Relaxed structures from a DFT study of CF3CH2OH adsorbed on α-cristobalite SiO2(101) with 4.9 single silanols per nm²

They can include metastable forms and reference structures, such as a clean host or a free molecule. Learned potentials proposed many of the starting structures, and made any amorphous part.

A slab (C2F3H19O65Si32), relaxed in r2SCAN+rVV10 with the first 40 atoms held:
121
Lattice="12.8567 0 0 -2.0524 12.6918 0 0 0 29" pbc="T T F"
H 7.08 2.814 5
H 3.353 5.987 5
H -0.375 9.16 5
H 8.755 12.333 5
H 1.73 0.184 5.474
H 10.859 3.357 5.474
H 7.132 6.53 5.474
H 3.405 9.703 5.474
O 5.86 1.102 6.332
O 2.133 4.275 6.332
O 11.262 7.448 6.332
O 7.535 10.621 6.332
Si 6.589 2.542 6.355
Si 2.862 5.715 6.355
Si -0.866 8.888 6.355
Si 8.264 12.061 6.355
Si 2.254 0.294 6.843
O 9.267 0.518 6.773
Si 11.383 3.467 6.843
O 5.539 3.691 6.773
Si 7.656 6.64 6.843
O 1.812 6.864 6.773
Si 3.929 9.813 6.843
O 10.941 10.037 6.773
O 0 2.816 6.898
O 9.129 5.989 6.898
O 5.402 9.162 6.898
O 1.675 12.335 6.898
Si 5.232 0.017 7.345
O 2.383 1.84 7.29
Si 1.505 3.19 7.345
O 11.512 5.013 7.29
Si 10.634 6.363 7.345
O 7.785 8.186 7.29
Si 6.907 9.536 7.345
O 4.058 11.358 7.29
O 7.806 2.577 7.414
O 4.078 5.75 7.414
O 0.351 8.923 7.414
O 9.48 12.096 7.414
Si 9.103 1.718 7.849
Si 1.654 8.067 7.848
O 10.408 2.671 7.867
Si 5.375 4.891 7.853
O 6.681 5.843 7.864
O 2.953 9.025 7.861
Si 10.78 11.238 7.852
O -0.776 12.195 7.864
O 5.269 0.668 8.818
O 1.49 3.825 8.832
O 10.662 6.97 8.841
O 6.943 10.181 8.821
O 8.89 1.131 9.339
O 5.15 4.323 9.347
O 1.487 7.495 9.344
O 10.596 10.661 9.351
O 5.537 8.475 10.227
O 1.733 11.705 10.205
Si 4.59 0.417 10.254
O 0.063 2.196 10.311
Si 0.859 3.615 10.3
O 9.193 5.339 10.294
Si 10.013 6.737 10.298
Si 6.286 9.909 10.264
O 3.582 1.626 10.593
O 9.007 7.964 10.613
O 5.243 11.095 10.603
O -0.14 4.821 10.68
Si 9.371 1.318 10.87
Si 5.663 4.498 10.874
Si 1.98 7.734 10.868
Si 11.084 10.866 10.882
O 7.131 3.853 11.034
O 10.845 0.693 11.084
O 3.445 7.108 11.118
O -0.298 10.262 11.121
O 2.113 9.306 11.219
O 9.508 2.877 11.269
O 5.806 6.056 11.278
Si 1.246 10.659 11.349
O -1.661 12.438 11.252
O 5.748 0.402 11.385
Si 12.377 1.095 11.361
O 2.049 3.613 11.391
Si 8.657 4.253 11.373
O 11.16 6.753 11.436
Si 4.996 7.45 11.37
O 7.447 9.948 11.39
Si 5.009 12.222 11.743
O 8.335 0.528 11.831
Si 3.351 2.733 11.756
O 4.633 3.717 11.847
Si -0.326 5.971 11.825
O 0.914 7.003 11.82
Si 8.77 9.088 11.752
O 10.037 10.091 11.841
O 5.224 8.155 12.825
O 1.464 11.352 12.81
O 12.47 1.707 12.883
O 8.842 4.879 12.858
H 0.496 1.899 13.232
O 2.996 1.995 13.16
H 6.124 8.099 13.175
O 8.415 8.382 13.176
H 2.361 11.297 13.166
O 4.668 11.501 13.163
H 3.31 1.092 13.283
O -0.373 5.383 13.317
H 4.997 10.604 13.291
H 8.879 7.567 13.397
H 9.381 4.327 13.452
H 11.777 4.805 13.638
H 11.291 2.714 13.65
O 10.732 3.317 14.194
C 10.735 2.836 15.523
H 10.662 1.746 15.556
F 0.242 2.787 15.615
H 9.886 3.269 16.053
C 12.001 3.251 16.245
F -0.74 4.583 16.32
F 12.006 2.76 17.495

A slab (C2F3H19O65Si32), relaxed in r2SCAN+rVV10 with the first 40 atoms held:
121
Lattice="12.8567 0 0 -2.0524 12.6918 0 0 0 29" pbc="T T F"
H 7.08 2.814 5
H 3.353 5.987 5
H -0.375 9.16 5
H 8.755 12.333 5
H 1.73 0.184 5.474
H 10.859 3.357 5.474
H 7.132 6.53 5.474
H 3.405 9.703 5.474
O 5.86 1.102 6.332
O 2.133 4.275 6.332
O 11.262 7.448 6.332
O 7.535 10.621 6.332
Si 6.589 2.542 6.355
Si 2.862 5.715 6.355
Si -0.866 8.888 6.355
Si 8.264 12.061 6.355
Si 2.254 0.294 6.843
O 9.267 0.518 6.773
Si 11.383 3.467 6.843
O 5.539 3.691 6.773
Si 7.656 6.64 6.843
O 1.812 6.864 6.773
Si 3.929 9.813 6.843
O 10.941 10.037 6.773
O 0 2.816 6.898
O 9.129 5.989 6.898
O 5.402 9.162 6.898
O 1.675 12.335 6.898
Si 5.232 0.017 7.345
O 2.383 1.84 7.29
Si 1.505 3.19 7.345
O 11.512 5.013 7.29
Si 10.634 6.363 7.345
O 7.785 8.186 7.29
Si 6.907 9.536 7.345
O 4.058 11.358 7.29
O 7.806 2.577 7.414
O 4.078 5.75 7.414
O 0.351 8.923 7.414
O 9.48 12.096 7.414
Si 9.109 1.722 7.845
Si 10.774 11.237 7.849
O 10.408 2.679 7.863
Si 5.377 4.889 7.853
O 6.678 5.847 7.864
Si 1.65 8.068 7.859
O 2.956 9.018 7.863
O -0.774 12.187 7.865
O 5.275 0.626 8.84
O 1.533 3.834 8.822
O 10.661 7.011 8.821
O 6.918 10.163 8.833
O 8.941 1.145 9.343
O 5.187 4.288 9.342
O 10.515 10.663 9.334
O 1.459 7.538 9.376
O 0.113 2.142 10.234
O 9.179 5.355 10.212
O 1.75 11.643 10.23
Si 4.594 0.362 10.276
Si 0.88 3.569 10.269
Si 9.983 6.76 10.257
O 5.48 8.518 10.292
Si 6.267 9.932 10.288
O 3.581 1.578 10.594
O -0.148 4.765 10.614
O 8.971 7.969 10.6
O 5.271 11.156 10.631
Si 9.435 1.385 10.864
Si 5.663 4.492 10.878
Si 1.919 7.718 10.922
Si 11.047 10.841 10.851
O -0.345 10.186 10.969
O 10.893 0.756 11.133
O 7.145 3.9 11.118
O 9.553 2.952 11.226
O 5.761 6.062 11.232
O 3.394 7.108 11.151
O -1.654 12.4 11.246
O 5.732 0.364 11.435
Si 12.449 1.101 11.371
O 2.047 3.585 11.387
Si 8.685 4.308 11.352
O 11.141 6.753 11.386
Si 4.95 7.446 11.395
O 2.011 9.266 11.391
O 7.436 9.961 11.408
Si 1.153 10.642 11.367
Si 3.354 2.696 11.746
O 8.364 0.632 11.811
O 4.629 3.691 11.832
Si -0.394 5.894 11.751
O 0.873 6.894 11.846
Si 8.749 9.081 11.757
O 10.025 10.07 11.842
Si 5.067 12.301 11.757
O -0.173 1.776 12.835
O 8.904 4.993 12.815
O 1.195 11.442 12.77
O 5.154 8.05 12.886
O 3.003 1.951 13.149
H 3.269 1.024 13.225
H 0.733 1.738 13.172
H 9.804 4.94 13.167
O -0.753 5.182 13.171
H 6.056 8.111 13.227
O 8.398 8.36 13.172
O 4.901 11.643 13.246
H 8.754 7.479 13.331
H -0.361 4.321 13.351
H 1.695 11.076 13.541
H 5.696 11.298 13.664
H 3.228 8.731 14.075
H 3.586 11.022 14.219
O 2.805 10.681 14.704
C 3.006 9.309 14.975
F 5.303 9.666 15.433
H 2.106 8.922 15.454
C 4.163 9.118 15.931
F 4.4 7.814 16.133
F 3.95 9.691 17.122

A slab (C2F3H19O65Si32), relaxed in r2SCAN+rVV10 with the first 40 atoms held:
121
Lattice="12.8567 0 0 -2.0524 12.6918 0 0 0 29" pbc="T T F"
H 7.08 2.814 5
H 3.353 5.987 5
H -0.375 9.16 5
H 8.755 12.333 5
H 1.73 0.184 5.474
H 10.859 3.357 5.474
H 7.132 6.53 5.474
H 3.405 9.703 5.474
O 5.86 1.102 6.332
O 2.133 4.275 6.332
O 11.262 7.448 6.332
O 7.535 10.621 6.332
Si 6.589 2.542 6.355
Si 2.862 5.715 6.355
Si -0.866 8.888 6.355
Si 8.264 12.061 6.355
Si 2.254 0.294 6.843
O 9.267 0.518 6.773
Si 11.383 3.467 6.843
O 5.539 3.691 6.773
Si 7.656 6.64 6.843
O 1.812 6.864 6.773
Si 3.929 9.813 6.843
O 10.941 10.037 6.773
O 0 2.816 6.898
O 9.129 5.989 6.898
O 5.402 9.162 6.898
O 1.675 12.335 6.898
Si 5.232 0.017 7.345
O 2.383 1.84 7.29
Si 1.505 3.19 7.345
O 11.512 5.013 7.29
Si 10.634 6.363 7.345
O 7.785 8.186 7.29
Si 6.907 9.536 7.345
O 4.058 11.358 7.29
O 7.806 2.577 7.414
O 4.078 5.75 7.414
O 0.351 8.923 7.414
O 9.48 12.096 7.414
Si 1.643 8.062 7.848
Si 9.107 1.721 7.853
O 10.408 2.676 7.863
Si 5.377 4.892 7.856
O 6.679 5.849 7.863
O 2.954 9.011 7.867
Si 10.783 11.239 7.85
O -0.774 12.196 7.863
O 5.267 0.655 8.826
O 1.541 3.841 8.818
O 10.661 7.016 8.819
O 6.909 10.129 8.849
O 1.37 7.48 9.326
O 8.933 1.159 9.359
O 5.195 4.319 9.356
O 10.612 10.669 9.353
O 0.102 2.152 10.21
O 9.204 5.349 10.219
O 1.827 11.638 10.244
Si 4.618 0.387 10.275
Si 0.877 3.574 10.256
Si 10.006 6.754 10.262
Si 6.285 9.933 10.324
O 5.495 8.529 10.418
O 3.571 1.57 10.616
O -0.158 4.762 10.601
O 8.993 7.96 10.627
O 5.305 11.17 10.654
Si 1.923 7.635 10.837
Si 9.424 1.382 10.888
Si 5.666 4.518 10.895
O 3.384 6.964 10.91
Si -1.73 10.885 10.876
O 10.894 0.762 11.128
O 7.149 3.921 11.126
O -0.263 10.266 11.111
O 2.089 9.191 11.239
O 9.543 2.95 11.262
O 5.763 6.074 11.304
O -1.63 12.447 11.261
O 5.774 0.433 11.405
Si 12.443 1.131 11.364
O 2.037 3.585 11.382
Si 8.689 4.315 11.364
O 11.166 6.76 11.386
Si 4.854 7.411 11.412
O 7.488 9.97 11.416
Si 1.295 10.589 11.368
Si 3.35 2.713 11.745
Si -0.38 5.884 11.749
Si 8.818 9.113 11.742
O 4.632 3.694 11.829
O 0.901 6.866 11.832
O 10.084 10.101 11.833
Si 5.061 12.304 11.791
O 8.378 0.619 11.851
O -0.184 1.833 12.818
O 8.905 5.032 12.817
O 1.525 11.247 12.84
O 4.716 7.933 12.925
H 0.719 1.784 13.162
O 2.982 2.014 13.171
H 9.807 4.987 13.167
O -0.743 5.161 13.163
O 8.57 8.425 13.213
H 2.425 11.189 13.189
O 4.74 11.634 13.23
H -0.396 4.273 13.307
H 8.643 7.463 13.261
H 3.407 1.175 13.379
H 5.345 8.527 13.369
H 5.409 11.05 13.625
H 7.256 9.237 14.014
O 6.39 9.589 14.323
C 6.302 9.45 15.728
H 5.255 9.529 16.018
H 6.7 8.491 16.07
F 8.374 10.527 16.073
F 6.6 11.769 16.072
C 7.073 10.56 16.411
F 6.986 10.438 17.745

A slab (C2F3H19O65Si32), relaxed in r2SCAN+rVV10 with the first 40 atoms held:
121
Lattice="12.8567 0 0 -2.0524 12.6918 0 0 0 29" pbc="T T F"
H 7.08 2.814 5
H 3.353 5.987 5
H -0.375 9.16 5
H 8.755 12.333 5
H 1.73 0.184 5.474
H 10.859 3.357 5.474
H 7.132 6.53 5.474
H 3.405 9.703 5.474
O 5.86 1.102 6.332
O 2.133 4.275 6.332
O 11.262 7.448 6.332
O 7.535 10.621 6.332
Si 6.589 2.542 6.355
Si 2.862 5.715 6.355
Si -0.866 8.888 6.355
Si 8.264 12.061 6.355
Si 2.254 0.294 6.843
O 9.267 0.518 6.773
Si 11.383 3.467 6.843
O 5.539 3.691 6.773
Si 7.656 6.64 6.843
O 1.812 6.864 6.773
Si 3.929 9.813 6.843
O 10.941 10.037 6.773
O 0 2.816 6.898
O 9.129 5.989 6.898
O 5.402 9.162 6.898
O 1.675 12.335 6.898
Si 5.232 0.017 7.345
O 2.383 1.84 7.29
Si 1.505 3.19 7.345
O 11.512 5.013 7.29
Si 10.634 6.363 7.345
O 7.785 8.186 7.29
Si 6.907 9.536 7.345
O 4.058 11.358 7.29
O 7.806 2.577 7.414
O 4.078 5.75 7.414
O 0.351 8.923 7.414
O 9.48 12.096 7.414
Si 1.643 8.062 7.847
Si 10.783 11.239 7.849
Si 9.107 1.721 7.853
O 10.408 2.676 7.863
Si 5.377 4.892 7.857
O 6.679 5.848 7.863
O 2.954 9.011 7.867
O -0.774 12.196 7.864
O 5.271 0.651 8.828
O 1.541 3.839 8.819
O 10.658 7.015 8.82
O 6.913 10.132 8.847
O 1.364 7.479 9.323
O 8.934 1.155 9.358
O 5.196 4.325 9.36
O 10.611 10.665 9.35
O 0.104 2.151 10.212
O 9.215 5.341 10.225
O 1.827 11.635 10.244
Si 4.624 0.381 10.278
Si 0.879 3.571 10.258
Si 10.011 6.749 10.267
Si 6.29 9.925 10.319
O 5.511 8.515 10.404
O 3.579 1.566 10.619
O -0.154 4.759 10.607
O 8.995 7.951 10.638
O 5.301 11.154 10.654
Si 1.929 7.632 10.831
Si 9.426 1.374 10.887
Si 5.669 4.519 10.9
O 3.39 6.962 10.885
Si -1.726 10.88 10.87
O 10.897 0.756 11.129
O 7.152 3.921 11.125
O -0.261 10.258 11.102
O 2.094 9.188 11.233
O 9.542 2.94 11.266
O 5.764 6.073 11.322
O -1.623 12.442 11.253
O 5.778 0.42 11.412
Si 12.447 1.125 11.362
O 2.041 3.58 11.382
Si 8.693 4.309 11.37
O 11.176 6.763 11.386
Si 4.854 7.411 11.404
O 7.492 9.969 11.412
Si 1.296 10.582 11.364
Si 3.355 2.709 11.747
Si 8.821 9.113 11.743
O 8.382 0.603 11.848
O 4.636 3.69 11.832
Si -0.372 5.885 11.752
O 0.913 6.862 11.831
O 10.087 10.101 11.831
Si 5.065 12.288 11.792
O -0.179 1.816 12.821
O 8.906 5.02 12.824
O 1.52 11.237 12.839
O 4.673 7.959 12.901
H 0.73 1.781 13.153
O 2.983 2.008 13.171
H 9.806 4.983 13.176
O -0.737 5.17 13.169
O 8.573 8.453 13.226
H 2.413 11.158 13.2
O 4.76 11.615 13.235
H -0.372 4.293 13.329
H 8.626 7.493 13.313
H 3.407 1.169 13.376
H 5.31 8.479 13.413
H 5.404 10.98 13.592
H 7.245 9.209 13.996
O 6.409 9.589 14.356
F 7.256 7.34 15.79
C 6.471 9.568 15.769
F 5.12 7.635 15.977
H 7.422 9.962 16.137
H 5.654 10.173 16.16
C 6.31 8.156 16.297
F 6.427 8.143 17.634

A slab (C2F3H19O65Si32), relaxed in r2SCAN+rVV10 with the first 40 atoms held:
121
Lattice="12.8567 0 0 -2.0524 12.6918 0 0 0 29" pbc="T T F"
H 7.08 2.814 5
H 3.353 5.987 5
H -0.375 9.16 5
H 8.755 12.333 5
H 1.73 0.184 5.474
H 10.859 3.357 5.474
H 7.132 6.53 5.474
H 3.405 9.703 5.474
O 5.86 1.102 6.332
O 2.133 4.275 6.332
O 11.262 7.448 6.332
O 7.535 10.621 6.332
Si 6.589 2.542 6.355
Si 2.862 5.715 6.355
Si -0.866 8.888 6.355
Si 8.264 12.061 6.355
Si 2.254 0.294 6.843
O 9.267 0.518 6.773
Si 11.383 3.467 6.843
O 5.539 3.691 6.773
Si 7.656 6.64 6.843
O 1.812 6.864 6.773
Si 3.929 9.813 6.843
O 10.941 10.037 6.773
O 0 2.816 6.898
O 9.129 5.989 6.898
O 5.402 9.162 6.898
O 1.675 12.335 6.898
Si 5.232 0.017 7.345
O 2.383 1.84 7.29
Si 1.505 3.19 7.345
O 11.512 5.013 7.29
Si 10.634 6.363 7.345
O 7.785 8.186 7.29
Si 6.907 9.536 7.345
O 4.058 11.358 7.29
O 7.806 2.577 7.414
O 4.078 5.75 7.414
O 0.351 8.923 7.414
O 9.48 12.096 7.414
Si 1.651 8.067 7.847
Si 9.104 1.718 7.853
O 10.408 2.672 7.864
Si 5.379 4.892 7.852
O 6.679 5.849 7.864
O 2.953 9.021 7.864
Si 10.78 11.236 7.853
O -0.776 12.194 7.862
O 5.258 0.666 8.82
O 1.498 3.82 8.834
O 10.656 7.003 8.823
O 6.933 10.184 8.821
O 8.897 1.141 9.347
O 1.465 7.491 9.346
O 10.602 10.643 9.344
O 5.194 4.324 9.354
O 5.475 8.529 10.232
O 1.721 11.722 10.231
Si 4.58 0.433 10.258
O 0.059 2.208 10.326
Si 0.847 3.619 10.297
O 9.207 5.343 10.252
Si 9.989 6.762 10.268
Si 6.265 9.945 10.264
O 3.576 1.654 10.588
O -0.139 4.851 10.637
O 8.969 7.971 10.595
O 5.244 11.15 10.597
Si 9.387 1.342 10.879
Si 5.68 4.54 10.886
Si 1.954 7.735 10.867
Si 11.072 10.87 10.879
O 10.851 0.709 11.094
O 7.146 3.924 11.133
O 3.416 7.102 11.128
O -0.312 10.263 11.144
O 2.089 9.304 11.216
O -1.667 12.441 11.219
O 9.518 2.908 11.252
O 5.795 6.108 11.257
O 5.735 0.441 11.389
Si 12.383 1.107 11.4
O 2.038 3.647 11.398
Si 8.697 4.289 11.381
O 11.146 6.793 11.395
Si 4.966 7.486 11.365
O 7.422 9.956 11.394
Si 1.232 10.665 11.365
Si 3.352 2.77 11.738
Si 8.746 9.093 11.745
Si 5.006 12.271 11.745
O 8.329 0.573 11.835
O 4.621 3.77 11.839
Si -0.366 5.979 11.785
O 0.907 6.988 11.848
O 10.017 10.09 11.827
O 8.92 4.958 12.849
O 5.162 8.166 12.832
O 1.473 11.327 12.835
O 12.51 1.677 12.908
O 3.025 2.064 13.168
O -0.638 5.329 13.236
H 6.032 8.059 13.237
O 8.406 8.374 13.165
H 2.387 11.306 13.152
O 4.64 11.55 13.159
H 3.381 1.184 13.334
H 0.537 1.838 13.255
H 9.785 4.822 13.256
H 2.996 5.755 13.322
H 8.817 7.522 13.346
H 5.06 10.707 13.356
H 0.104 5.319 13.87
H 2.846 4.266 14.295
C 2.821 5.354 14.326
F 5.134 5.596 14.665
O 1.559 5.738 14.845
H 1.53 6.702 14.873
C 3.938 5.831 15.229
F 3.838 7.16 15.452
F 3.921 5.23 16.426
